Relaxed structures from a DFT study of Zn on Hf's site near the interface of amorphous HfO2 on amorphous InGaZn4O7

They can include metastable forms and reference structures, such as a clean host or a free molecule. Learned potentials proposed many of the starting structures, and made any amorphous part.

A periodic cell (Ga11Hf39In11O157Zn45, charge +1, net moment 1 μB), relaxed in HSE06:
263
Lattice="11 0 0 0 11 0 0 0 26.5684" pbc="T T T"
O 4.43 8.595 0.037
O 2.983 6.452 0.575
O 10.981 7.104 0.552
In 1.483 2.534 0.847
O 6.791 8.976 0.888
O 9.727 9.489 0.901
Zn 0.148 10.807 1.042
Zn 7.344 7.108 1.113
O 6.168 5.552 1.295
Zn 2.871 8.381 1.29
Zn 5.889 1.804 1.432
O 1.312 4.499 1.443
O 1.89 9.992 1.35
O 5.166 10.982 1.49
In 7.993 10.517 1.56
Zn 4.4 6 1.919
O 10.862 1.598 2.01
Zn 3.319 0.072 2.139
Zn 10.181 7.896 2.197
O 7.808 1.439 2.275
O 2.615 1.871 2.477
Zn 5.55 9.183 2.459
O 5.36 3.256 2.575
O 8.87 4.123 2.699
Zn 6.892 4.375 2.704
Ga 9.293 2.366 2.757
O 8.426 7.239 2.789
O 4.235 7.842 2.762
Zn 1.46 5.187 3.205
O 3.442 5.476 3.61
O 7.046 9.959 3.563
Zn 0.975 1.859 3.724
In 3.717 3.231 3.743
O 0.096 6.498 3.677
O 10.269 9.158 3.935
O 3.967 10.564 3.992
In 9.012 5.697 4.141
Zn 5.762 0.213 4.4
O 1.713 3.551 4.435
Zn 8.2 8.655 4.411
O 9.952 1.877 4.491
Ga 3.696 7.16 4.456
O 7.048 4.885 4.626
O 2.195 8.34 4.615
Zn 10.125 10.938 4.707
Ga 0.402 7.931 4.801
O 4.993 2.082 5.037
O 1.264 0.31 5.106
Ga 2.727 10.042 5.18
Zn 6.333 3.376 5.514
O 8.24 7.188 5.682
O 5.035 7.429 5.665
Zn 0.983 4.647 5.945
O 9.986 4.942 5.876
Zn 9.528 3.042 6.096
Zn 6.482 6.156 6.084
O 8.878 10.452 6.104
O 2.228 6.019 6.449
O 5.997 10.861 6.389
O 0.023 7.926 6.589
Ga 1.158 1.329 6.674
O 7.737 2.435 6.748
Zn 4.647 1.311 6.77
Zn 5.334 8.994 6.784
Ga 7.662 0.529 6.948
O 5.333 4.539 6.913
O 3.322 9.565 6.883
O 0.405 2.958 6.957
In 9.417 6.543 7.34
Zn 10.128 9.566 7.331
O 2.831 1.158 7.421
Zn 3.662 5.281 7.498
Zn 1.89 7.562 7.637
O 0.117 0.255 7.749
O 7.591 5.543 8.043
O 6.307 8.339 8.403
O 5.235 2.039 8.501
In 6.556 3.684 8.452
Ga 2.656 10.447 8.469
O 9.336 8.396 8.728
O 7.7 0.271 8.758
Zn 0.593 3.866 8.754
O 10.609 5.541 8.777
O 3.492 6.879 8.913
O 1.482 9.049 8.857
O 2.564 4.127 8.96
Zn 3.302 2.342 9.203
Ga 0.241 0.904 9.479
Zn 4.606 8.353 9.507
Zn 5.761 0.548 9.596
O 4.205 10.261 9.592
In 6.712 6.465 9.68
O 2.042 0.754 9.83
In 7.666 9.348 9.815
O 10.695 2.564 9.908
O 5.339 4.891 10.086
In 10.863 8.893 10.205
Zn 8.273 1.381 10.435
O 7.352 3.129 10.439
O 10.129 10.829 10.411
In 3.295 5.473 10.458
Ga 10.262 5.885 10.526
O 8.409 6.094 10.933
O 6.034 8.015 10.927
O 4.054 2.082 11.037
O 0.521 7.13 11.011
O 6.921 10.997 11.097
Zn 5.558 3.323 11.401
In 3.368 0.039 11.496
O 8.893 8.823 11.494
Zn 8.415 4.254 11.694
O 10.436 4.551 11.796
Zn 10.794 2.617 11.891
O 1.684 9.845 11.934
O 3.707 6.936 12.088
Zn 2.015 7.964 12.069
O 2.333 4.565 12.167
Zn 9.361 10.583 12.224
O 9.086 1.589 12.305
Zn 2.745 2.673 12.48
Zn 8.234 7.348 12.581
Ga 5.142 8.03 12.646
O 4.707 9.862 12.629
Zn 6.406 10.832 12.956
O 1.049 1.844 13.131
O 5.053 3.977 13.193
Zn 0.631 5.379 13.189
O 3.672 1.167 13.5
Zn 3.617 5.327 13.459
O 6.457 6.978 13.491
Zn 1.034 10.896 13.518
O 8.174 4.09 13.623
O 1.349 7.223 13.72
O 6.537 1.616 13.822
Ga 8.265 2.253 13.866
O 9.526 6.667 13.905
O 10.225 10.019 13.859
Zn 6.462 4.975 14.187
Zn 10.691 8.148 14.285
O 7.202 9.564 14.26
Zn 4.073 10.387 14.626
O 4.501 8.363 14.688
Hf 4.779 2.284 14.776
O 0.079 4.31 14.758
O 2.106 10.005 14.946
Zn 1.19 2.722 15.032
O 9.266 1.468 15.187
O 3.192 5.974 15.22
O 3.069 3.292 15.334
Hf 2.559 7.865 15.299
Hf 9.399 5.233 15.353
Hf 8.747 10.347 15.366
Hf 6.565 7.847 15.519
O 7.386 5.962 15.715
O 5.496 3.945 15.862
O 4.819 0.678 16.043
O 0.65 8.036 16.116
O 8.493 8.389 16.136
O 8.303 3.779 16.274
O 0.968 1.322 16.446
O 7.56 0.414 16.618
O 10.278 10.056 16.594
Hf 3.719 4.779 16.758
O 5.292 6.474 16.947
Hf 1.28 10.257 16.88
O 5.88 9.014 17.04
O 2.898 8.758 17.135
Hf 8.762 2.049 17.197
O 9.885 6.043 17.162
Hf 6.745 4.713 17.418
Hf 10.109 8.045 17.455
O 2.231 3.565 17.697
Hf 5.86 10.995 17.694
O 10.295 3.495 18.061
O 2.131 0.597 18.175
Hf 4.431 7.87 18.174
O 7.302 2.835 18.335
O 3.012 6.149 18.269
O 10.065 0.977 18.376
O 4.931 4.192 18.364
Hf 0.769 2.156 18.457
O 0.373 9.383 18.626
O 7.733 5.86 18.794
O 8.776 8.633 18.931
O 4.683 9.834 18.967
O 7.435 0.216 19.094
O 2.191 3.708 19.134
O 5.11 1.44 19.169
Hf 9.623 5.105 19.207
O 0.306 6.885 19.325
Hf 9.282 10.558 19.65
O 5.637 7.401 19.802
Hf 4.254 3.183 19.978
Hf 1.879 5.751 19.988
Hf 7.226 1.969 20.348
Hf 7.667 7.625 20.277
O 8.699 3.622 20.362
Hf 1.067 8.788 20.387
O 0.609 1.928 20.485
O 2.79 7.571 20.545
Hf 4.365 10.966 20.547
O 2.395 10.318 20.584
O 0.001 4.67 20.711
O 8.975 1.108 20.898
O 9.03 6.385 20.927
O 5.889 3.419 21.042
O 3.337 1.675 21.116
O 3.433 4.804 21.076
O 10.867 10.321 21.058
O 8.344 9.493 21.306
O 6.146 0.535 21.447
Hf 10.04 2.724 21.563
Hf 4.711 7.429 21.656
Hf 1.601 0.735 21.866
O 4.748 9.462 21.885
O 6.726 7.944 22.148
O 10.971 7.979 22.07
O 1.432 5.957 22.285
O 5.636 5.842 22.529
Hf 10.253 5.886 22.452
O 7.797 2.545 22.628
Hf 6.637 10.026 22.692
O 1.67 3.168 22.906
Hf 9.932 9.874 22.891
O 10.844 1.13 22.953
Hf 6.505 4.087 22.952
O 1.593 9.729 23.028
Hf 2.899 4.594 23.054
O 10.28 3.95 23.179
O 3.576 7.381 23.333
O 8.239 5.502 23.392
Hf 1.543 7.701 23.474
O 8.303 10.897 23.544
O 4.592 3.461 23.593
O 2.394 0.968 23.793
O 8.867 8.285 23.808
Hf 7.162 7.097 24.114
O 5.739 0.604 24.236
Hf 0.517 2.448 24.511
O 10.965 6.71 24.479
O 6.11 8.91 24.466
Hf 7.736 1.509 24.629
O 2.466 5.676 24.762
O 10.79 9.685 24.787
Hf 4.069 1.884 24.857
O 7.175 3.585 24.932
Zn 9.127 4.141 24.87
Hf 1.86 10.425 25.04
O 9.527 2.11 25.085
O 5.634 6.101 25.185
O 2.14 8.391 25.296
Hf 3.938 7.134 25.396
O 2.392 2.921 25.571
O 10.986 4.11 25.713
Hf 9.876 8.1 25.672
O 3.687 0.031 25.76
O 8.213 6.999 25.918
O 0.819 0.904 26.041
Hf 5.586 10.189 26.033
O 7.311 0.382 26.291
Zn 5.928 4.403 26.251
O 5.122 2.612 26.368
Hf 1.114 5.641 26.351

A periodic cell (Ga22Hf79In22O314Zn89, charge +2), relaxed in HSE06:
526
Lattice="11 11 0 -11 11 0 0 0 26.5684" pbc="T T T"
O -6.615 8.607 0.139
O 3.033 6.444 0.519
O -0.018 7.1 0.549
O 2.963 17.469 0.629
O 0.031 18.137 0.588
In 1.465 2.572 0.851
O -4.236 8.959 0.924
O 6.803 8.981 0.884
O -1.288 9.484 0.929
In 1.502 13.535 0.854
O -1.246 20.507 0.918
Zn -10.818 10.833 1.05
Zn -3.651 7.1 1.121
Zn 0.108 10.816 1.066
Zn 2.881 8.382 1.218
O 1.91 10.022 1.185
Zn -3.635 18.126 1.153
O -4.834 5.551 1.322
O -4.815 16.57 1.271
O 1.337 4.548 1.411
Zn -8.144 8.369 1.432
Zn -5.096 12.796 1.436
Zn 5.917 12.811 1.438
O -9.128 9.978 1.459
O -5.832 10.981 1.535
O 5.188 10.989 1.474
O 1.293 15.483 1.464
In -3.032 10.503 1.579
In 8.008 10.514 1.578
Zn 4.403 5.992 1.892
O -0.131 1.618 2.008
O -0.133 12.592 2.031
Zn 4.416 17.032 1.97
Zn 3.328 11.067 2.089
Zn -0.818 7.881 2.198
Zn -7.683 11.084 2.162
Zn -0.8 18.922 2.223
O -3.189 12.433 2.287
O 7.823 12.434 2.289
Zn -5.471 9.142 2.51
Zn 5.55 9.192 2.457
O -8.383 12.89 2.468
O 2.633 12.856 2.464
O -5.649 14.284 2.528
O 5.408 14.225 2.618
O -2.11 4.129 2.695
Zn -4.089 4.383 2.714
O 4.22 7.853 2.709
O -2.123 15.118 2.688
Zn -4.101 15.375 2.687
Ga -1.699 2.372 2.764
O -2.568 7.235 2.799
Ga -1.706 13.358 2.775
O -2.554 18.247 2.801
O -6.785 7.811 2.877
Zn 1.468 5.196 3.187
Zn 1.475 16.178 3.214
O 3.456 5.486 3.59
O -3.951 9.945 3.578
O 7.043 9.955 3.564
O 3.453 16.419 3.608
Zn 0.988 1.863 3.726
O 0.108 6.506 3.676
Zn 0.982 12.848 3.721
In -7.27 14.237 3.731
In 3.732 14.212 3.738
O 0.107 17.493 3.679
O -0.711 9.167 3.937
O 3.973 10.551 3.945
O -0.739 20.156 3.947
O -7.038 10.593 4.023
In -1.968 5.696 4.145
In -1.971 16.692 4.133
O 1.725 3.563 4.419
Ga 3.705 7.176 4.416
Zn -2.782 8.658 4.429
Zn 8.204 8.671 4.436
Zn -5.231 11.195 4.407
Zn 5.759 11.222 4.393
O 1.722 14.527 4.426
O -1.036 1.877 4.492
O -1.049 12.873 4.508
O -3.921 4.874 4.637
O 2.208 8.35 4.6
O -3.937 15.883 4.606
Ga 3.615 18.048 4.6
O 2.179 19.346 4.596
Zn -0.869 10.937 4.729
Zn 10.142 10.942 4.714
Ga 0.417 7.936 4.801
Ga 0.401 18.931 4.802
O -5.982 13.09 5.019
O 4.991 13.064 5.047
O -9.739 11.302 5.1
O 1.29 11.32 5.097
Ga -8.277 10.026 5.18
Ga 2.746 10.051 5.162
Zn -4.639 14.374 5.506
Zn 6.344 14.36 5.498
O 5.056 7.444 5.612
O -2.733 7.185 5.686
O -5.968 7.384 5.717
O -2.748 18.181 5.679
Zn 0.998 4.641 5.938
O -0.992 4.935 5.875
Zn 1.03 15.673 5.907
O -0.978 15.947 5.865
Zn -1.458 3.039 6.097
Zn -4.487 6.148 6.088
O -2.114 10.427 6.117
O 8.883 10.432 6.096
Zn -1.445 14.046 6.108
Zn -4.515 17.158 6.055
O 2.357 17.072 6.249
O 2.234 6.015 6.445
O -5.012 10.833 6.397
O 6.008 10.864 6.377
O 0.043 7.928 6.59
O 0.066 18.917 6.599
Ga 1.173 1.308 6.675
Zn -6.338 12.306 6.748
Ga 1.187 12.353 6.657
O -3.247 13.42 6.744
O 7.754 13.421 6.747
Zn -5.681 8.948 6.84
Zn 5.338 8.997 6.757
Zn 4.666 12.311 6.79
O 0.427 2.942 6.946
O -7.735 9.484 6.897
O 3.354 9.605 6.863
Ga -3.34 11.504 6.946
Ga 7.673 11.517 6.944
O 0.451 13.992 6.931
O -5.645 15.546 6.899
O 5.359 15.505 6.902
In -1.552 6.546 7.339
In -1.563 17.541 7.324
Zn -0.86 20.554 7.324
Zn -0.844 9.567 7.361
O -8.147 12.106 7.399
O 2.844 12.18 7.436
Zn 3.674 5.272 7.477
Zn 3.713 16.32 7.461
Zn 2.006 18.649 7.552
O 0.122 0.239 7.745
Zn 1.87 7.537 7.661
O 0.13 11.28 7.718
O -3.375 5.535 8.019
O -3.371 16.507 8.025
O -4.706 8.326 8.44
O 6.298 8.326 8.364
In -4.423 14.655 8.431
In 6.582 14.682 8.44
Ga -8.334 10.425 8.493
Ga 2.672 10.461 8.459
O -5.752 13.02 8.484
O 5.244 13.042 8.523
Zn 0.609 3.848 8.74
Zn 0.64 14.898 8.725
O -1.675 19.381 8.709
O -0.34 5.541 8.755
O -1.619 8.397 8.759
O 1.483 9.076 8.835
O -3.307 11.256 8.755
O 7.695 11.252 8.753
O -0.348 16.571 8.753
O 3.515 17.87 8.78
O 2.581 4.105 8.93
O 3.486 6.873 8.893
O 2.598 15.159 8.938
O 1.487 20.037 8.896
Zn -7.678 13.325 9.186
Zn 3.315 13.365 9.211
Ga 0.259 11.921 9.447
Ga 0.254 0.89 9.475
Zn 4.603 8.347 9.481
In -4.231 6.495 9.647
O -6.785 10.23 9.613
O 4.201 10.256 9.599
Zn -5.23 11.514 9.583
Zn 5.75 11.544 9.609
In -4.288 17.431 9.628
Zn -6.411 8.296 9.658
In -3.282 9.349 9.84
In 7.643 9.33 9.793
O -8.942 11.762 9.816
O 2.055 11.76 9.843
O -0.298 13.59 9.824
O -0.291 2.553 9.898
O -5.667 15.868 10.053
O 5.383 15.938 10.086
In -0.163 19.883 10.185
In -0.07 8.94 10.272
In 3.277 5.459 10.431
O 10.122 10.825 10.393
O -0.882 10.887 10.391
Zn -2.723 12.361 10.441
Zn 8.274 12.357 10.427
O -3.63 14.12 10.429
O 7.373 14.12 10.417
In 3.338 16.545 10.426
Ga -0.681 5.904 10.502
Ga -0.766 16.895 10.482
O -2.533 6.099 10.905
O 6.049 7.959 10.872
O -2.603 17.084 10.912
O 0.589 7.123 10.991
O -4.762 8.065 10.957
O -6.919 13.055 11.014
O -4.063 11.003 11.106
O 6.909 10.992 11.095
O 4.054 13.132 11.06
O 0.44 18.144 11.09
Zn -5.432 14.311 11.368
Zn 5.575 14.365 11.376
O -1.991 8.854 11.512
In -7.602 11.03 11.503
In 3.332 10.988 11.525
O -2.134 19.829 11.472
Zn -2.528 4.243 11.629
O -7.239 7.335 11.593
Zn -2.597 15.257 11.695
O -0.562 15.553 11.743
O -0.522 4.55 11.765
Zn -0.246 13.618 11.777
Zn -0.189 2.612 11.873
O 1.602 9.823 11.944
O -9.331 9.91 11.928
Zn 2.023 19.033 12.017
O 2.322 4.524 12.135
O 3.696 6.887 12.065
Zn 2.021 7.958 12.145
Zn -1.554 10.62 12.249
Zn 9.364 10.572 12.211
O 2.439 15.737 12.165
O -1.908 12.608 12.331
O 9.106 12.571 12.294
Zn -8.229 13.656 12.446
Zn 2.739 13.708 12.388
Zn -2.707 7.376 12.538
O 4.709 9.713 12.542
Ga 5.165 7.933 12.581
Ga -5.82 8.063 12.592
Zn -2.764 18.35 12.561
O -6.251 9.895 12.686
Zn 6.348 10.77 12.931
Zn -4.534 10.84 12.972
O 1.038 12.856 12.975
Zn 0.635 16.471 13.036
O 1.046 1.851 13.151
Zn 0.586 5.384 13.198
O -5.956 14.937 13.164
O 5.202 14.986 13.226
Zn 3.605 5.298 13.41
O -4.488 7.029 13.434
O 6.47 6.936 13.467
Zn -9.966 10.897 13.512
O 3.783 11.917 13.455
O -7.334 12.17 13.485
O -2.759 4.065 13.559
O -2.838 15.112 13.627
Zn 1.046 10.869 13.682
O 1.459 18.2 13.682
O 1.337 7.162 13.758
O -4.423 12.621 13.844
O 6.571 12.571 13.832
Zn 3.546 15.946 13.811
O -0.777 20.998 13.847
O -1.487 6.626 13.925
O -0.79 9.989 13.905
Ga 8.297 13.239 13.854
Ga -2.705 13.275 13.912
O -1.447 17.706 13.881
Zn -4.427 5.085 13.963
Zn -4.581 15.958 14.171
Zn -0.229 19.147 14.246
Zn -0.315 8.108 14.344
O 7.174 9.538 14.255
O -3.793 9.574 14.295
O 2.952 14.133 14.402
O -6.523 8.198 14.606
Zn -6.936 10.335 14.608
Zn 4.082 10.266 14.6
O -0.017 15.32 14.611
O 4.523 8.284 14.739
Hf 4.826 13.195 14.701
O 0.044 4.295 14.783
Hf -6.197 13.258 14.752
Zn 1.241 2.799 14.935
O 2.175 9.759 14.897
O -8.882 9.933 14.9
Hf 1.114 13.691 14.999
O 3.227 5.905 15.172
O 9.274 12.43 15.192
O -1.646 12.563 15.234
O 3.075 3.234 15.329
Hf 8.721 10.304 15.35
Hf -1.685 16.282 15.328
Hf 2.622 18.684 15.311
Hf -1.651 5.198 15.375
Hf 2.536 7.787 15.385
Hf -2.228 10.333 15.402
Hf -4.418 7.83 15.508
Hf 6.489 7.84 15.53
O 3.036 16.754 15.505
O -3.702 5.876 15.625
O 0.976 11.864 15.616
O -3.645 16.966 15.699
O -5.503 14.932 15.843
O -6.176 11.639 16.009
O 4.766 11.664 16.043
O -2.507 8.343 16.127
O 5.026 14.753 16.068
O 0.675 18.994 16.092
O -2.835 3.71 16.189
O 0.626 7.934 16.166
O -2.546 19.381 16.161
O -2.695 14.798 16.311
O 1.072 1.219 16.525
O -0.706 21.002 16.549
O 7.519 11.365 16.595
O -3.431 11.482 16.566
Hf 3.683 4.74 16.732
O -0.741 9.994 16.653
Hf -9.707 10.049 16.793
O 1.827 14.312 16.812
Hf 1.309 10.301 16.89
O -5.637 6.53 16.969
O 5.283 6.482 16.975
O -5.109 9.061 16.98
O -8.049 8.716 17.08
O 5.846 9.022 17.067
O -1.115 17.044 17.116
O -1.196 6.015 17.186
O 2.868 8.769 17.199
Hf 8.664 13.016 17.169
Hf 3.369 15.627 17.222
Hf -4.426 4.679 17.336
Hf -2.237 13.073 17.287
Hf -4.276 15.728 17.426
Hf -0.926 19.026 17.438
Hf -0.877 8.032 17.515
O 2.073 3.596 17.588
O -8.97 11.857 17.604
Hf -5.107 11.025 17.662
Hf 5.792 11 17.69
O -0.815 3.471 17.994
O 1.99 11.695 18.095
O -0.711 14.519 18.142
O 2.952 6.135 18.18
Hf -6.493 7.88 18.161
Hf 4.395 7.875 18.211
O 10.017 11.941 18.347
O -0.799 12.039 18.314
O 7.195 13.787 18.281
O -6.106 15.174 18.32
O -3.69 13.923 18.408
O 3.019 17.259 18.414
Hf 0.628 2.221 18.491
Hf 0.943 13.294 18.527
O 4.89 15.258 18.539
O 0.472 20.298 18.559
O -3.378 5.733 18.719
O 0.315 9.46 18.693
O -3.26 16.885 18.791
O -2.265 8.699 18.923
O -6.291 9.838 18.932
O 2.117 3.696 19.028
O 4.645 9.863 18.983
O -3.452 11.352 19.028
O -2.184 19.616 18.959
O 7.368 11.207 19.076
O -5.933 12.401 19.101
Hf -1.525 5.099 19.181
O 5.061 12.495 19.239
O 2.347 14.827 19.192
Hf -1.376 16.119 19.234
O 0.285 6.969 19.286
O 0.295 17.811 19.366
Hf -1.61 10.624 19.612
Hf 9.197 10.564 19.66
O 5.632 7.414 19.815
O -5.352 7.451 19.845
Hf 1.826 5.747 19.912
Hf -6.759 14.153 19.924
Hf 4.176 14.23 20.136
Hf 1.854 16.68 20.143
O -2.347 3.577 20.309
Hf -3.33 7.762 20.344
Hf 7.15 12.986 20.295
Hf -3.356 18.608 20.294
O 2.833 7.56 20.436
Hf 1.074 8.805 20.389
Hf -3.74 13.006 20.408
Hf 1.037 19.761 20.385
O 0.539 1.951 20.478
O -8.66 10.351 20.491
Hf -6.651 10.932 20.524
O 0.711 12.977 20.524
O -2.303 14.673 20.478
Hf 4.364 10.998 20.579
O -0.059 4.721 20.661
O 2.423 10.292 20.681
O 0.001 15.653 20.759
O 2.691 18.573 20.753
O 3.25 4.649 20.925
O -2.026 6.408 20.89
O 8.891 12.093 20.896
O -1.951 12.178 20.889
O -1.966 17.402 20.937
O -5.146 14.453 20.995
O -0.198 21.302 21.013
O -0.103 10.353 21.1
O -7.681 12.649 21.063
O 5.902 14.425 21.12
O -2.619 9.539 21.294
O 8.243 9.46 21.3
O 3.345 12.673 21.254
O 3.528 15.942 21.266
O -4.861 11.493 21.385
O 6.154 11.576 21.481
Hf -1.069 2.71 21.609
Hf -0.852 13.774 21.565
Hf -6.291 7.388 21.696
Hf 4.654 7.461 21.652
Hf -9.405 11.756 21.833
O -6.326 9.45 21.897
O 4.81 9.498 21.878
Hf 1.6 11.708 21.938
O -0.032 7.999 22.069
O -0.049 18.971 22.082
O 1.484 6.018 22.228
O 6.674 7.791 22.205
O -4.293 8.039 22.184
O 5.067 5.664 22.445
Hf -0.723 5.904 22.4
O 1.37 16.9 22.361
Hf -0.808 16.915 22.503
O -5.195 5.906 22.621
Hf 6.664 10.017 22.665
O -3.436 13.492 22.664
O 7.916 13.61 22.665
Hf -4.45 10.079 22.762
O -0.143 1.146 22.94
O 1.777 3.182 22.931
Hf -1.105 9.905 22.91
O 1.574 14.191 22.923
Hf -4.546 15.151 22.939
Hf -1.01 20.889 22.913
Hf 3.026 4.641 22.958
O -9.49 9.751 22.977
O -0.186 12.158 22.961
Hf 6.528 15.085 22.988
O -0.641 3.969 23.149
O 1.564 9.757 23.122
O -0.851 14.998 23.217
Hf 2.848 15.583 23.184
O -2.959 16.58 23.278
O -2.68 5.507 23.431
O 3.573 7.658 23.367
O 3.596 18.298 23.371
Hf 1.574 18.699 23.434
Hf 1.531 7.723 23.498
O 8.337 10.908 23.527
O -2.743 10.92 23.553
O -6.374 14.409 23.625
O 4.581 14.492 23.619
O -2.153 8.305 23.816
O -8.564 11.944 23.752
O -2.071 19.305 23.834
O 2.324 11.994 23.881
Hf -3.856 7.092 24.109
O -5.29 11.534 24.222
Hf -3.752 18.186 24.234
O 5.763 11.665 24.27
Hf 0.578 2.509 24.484
O -0.038 6.709 24.471
O -4.964 8.87 24.521
O 6.191 8.973 24.471
Hf 0.496 13.41 24.544
O -0.011 17.745 24.501
Hf -3.334 12.531 24.644
Hf 7.791 12.515 24.643
O 2.514 5.726 24.669
Zn -1.836 4.179 24.843
O -0.259 9.724 24.829
O 2.459 16.698 24.84
O -0.198 20.745 24.817
Hf -6.945 12.887 24.873
Hf 4.076 12.894 24.876
O -3.775 14.658 24.94
Hf -9.138 10.455 25.011
O 7.17 14.572 24.955
Zn -1.865 15.077 24.979
O -1.429 2.162 25.071
O 5.674 6.12 25.113
Hf 1.847 10.407 25.149
O -1.509 13.064 25.095
O -5.381 6.113 25.238
O 2.167 19.435 25.238
Hf 3.969 7.161 25.336
O 2.062 8.347 25.373
Hf -7.065 7.162 25.461
O 2.428 2.919 25.601
O 2.388 13.971 25.561
O 0.047 4.138 25.692
Hf -1.132 8.098 25.672
O -0.027 15.102 25.737
Hf -1.048 19.142 25.717
O -7.331 11.037 25.794
O 3.706 11.047 25.762
O -2.797 7.007 25.924
O 0.846 0.924 26.037
Hf 5.613 10.233 26.031
O -2.698 18.014 25.981
Hf -5.445 10.17 26.085
O 0.804 11.934 26.086
Zn -5.043 15.415 26.247
Hf 1.157 5.694 26.304
O -3.728 11.372 26.305
O 7.361 11.395 26.301
O -5.78 13.584 26.324
Zn 5.918 15.411 26.268
O 5.087 13.63 26.406
Hf 1.111 16.637 26.395
O 4.447 8.621 26.542
